Relaxed structures from a DFT study of an adatom of Ni on free-standing monolayer 1T-SnS2

They can include metastable forms and reference structures, such as a clean host or a free molecule. Learned potentials proposed many of the starting structures, and made any amorphous part.

A slab (NiS72Sn36, charge -1, net moment 1 μB), relaxed in rev-vdW-DF2:
109
Lattice="22.0974 0 0 -11.0487 19.1369 0 0 0 19" pbc="T T F"
S 2.021 1.166 7.885
S 20.077 1.166 7.885
S 11.049 16.804 7.885
S 5.523 1.062 8.139
S 9.216 1.069 8.141
S 12.882 1.069 8.141
S 16.575 1.062 8.139
S 11.049 4.242 8.142
S 0 4.293 8.117
S 3.681 4.251 8.139
S 7.364 4.252 8.143
S 14.733 4.252 8.143
S 18.416 4.251 8.139
S 5.534 7.446 8.14
S 9.198 7.447 8.142
S 12.899 7.447 8.142
S 16.564 7.447 8.141
S -1.836 7.457 8.133
S 1.836 7.457 8.132
S -3.683 10.632 8.134
S 0 10.627 8.129
S 3.683 10.632 8.133
S 7.367 10.621 8.14
S 11.049 10.633 8.142
S 14.731 10.622 8.141
S -5.508 13.819 8.133
S -1.846 13.824 8.13
S 1.845 13.824 8.129
S 5.509 13.819 8.132
S 9.208 13.823 8.138
S 12.89 13.823 8.139
S -7.33 16.99 8.118
S -3.673 16.998 8.134
S 0 17.011 8.135
S 3.673 16.998 8.133
S 7.331 16.99 8.117
Sn 0 0 8.668
Sn 11.049 -0.001 9.625
Sn -1.83 3.214 9.614
Sn 1.83 3.214 9.614
Sn 5.52 3.187 9.627
Sn 9.206 3.189 9.629
Sn 12.891 3.189 9.63
Sn 16.577 3.187 9.627
Sn -3.68 6.388 9.63
Sn 0 6.399 9.625
Sn 3.68 6.388 9.63
Sn 7.365 6.378 9.629
Sn 11.049 6.379 9.627
Sn 14.733 6.378 9.629
Sn -5.523 9.569 9.625
Sn -1.842 9.573 9.618
Sn 1.842 9.573 9.618
Sn 5.523 9.569 9.623
Sn 9.208 9.57 9.628
Sn 12.89 9.57 9.629
Sn -7.357 12.756 9.631
Sn -3.679 12.755 9.619
Sn 0 12.758 9.613
Sn 3.679 12.755 9.618
Sn 7.357 12.756 9.63
Sn 11.049 12.763 9.627
Sn -9.18 15.945 9.615
Sn -5.507 15.937 9.626
Sn -1.837 15.945 9.619
Sn 1.837 15.945 9.619
Sn 5.507 15.937 9.625
Sn 9.18 15.945 9.614
Sn -7.35 19.115 9.615
Sn -3.676 19.13 9.631
Sn 3.676 19.13 9.631
Sn 7.35 19.115 9.614
Ni 0 0 11.064
S 3.657 2.112 11.082
S 7.362 2.136 11.114
S 11.049 2.126 11.113
S 14.735 2.136 11.114
S 18.44 2.112 11.082
S 0 2.162 11.085
S -1.833 5.344 11.111
S 1.833 5.344 11.111
S 5.531 5.308 11.113
S 9.199 5.312 11.114
S 12.898 5.311 11.115
S 16.567 5.308 11.114
S -3.685 8.521 11.112
S 0 8.521 11.107
S 3.686 8.522 11.111
S 7.365 8.506 11.112
S 11.049 8.514 11.114
S 14.732 8.506 11.113
S -5.512 11.684 11.112
S -1.846 11.692 11.105
S 1.846 11.692 11.104
S 5.512 11.684 11.111
S 9.217 11.693 11.113
S 12.88 11.693 11.114
S -7.337 14.877 11.112
S -3.67 14.876 11.109
S 0 14.89 11.105
S 3.67 14.876 11.108
S 7.337 14.877 11.111
S 11.049 14.914 11.082
S -9.177 18.056 11.085
S -5.504 18.052 11.112
S -1.826 18.068 11.113
S 1.826 18.068 11.112
S 5.504 18.052 11.111
S 9.177 18.056 11.085
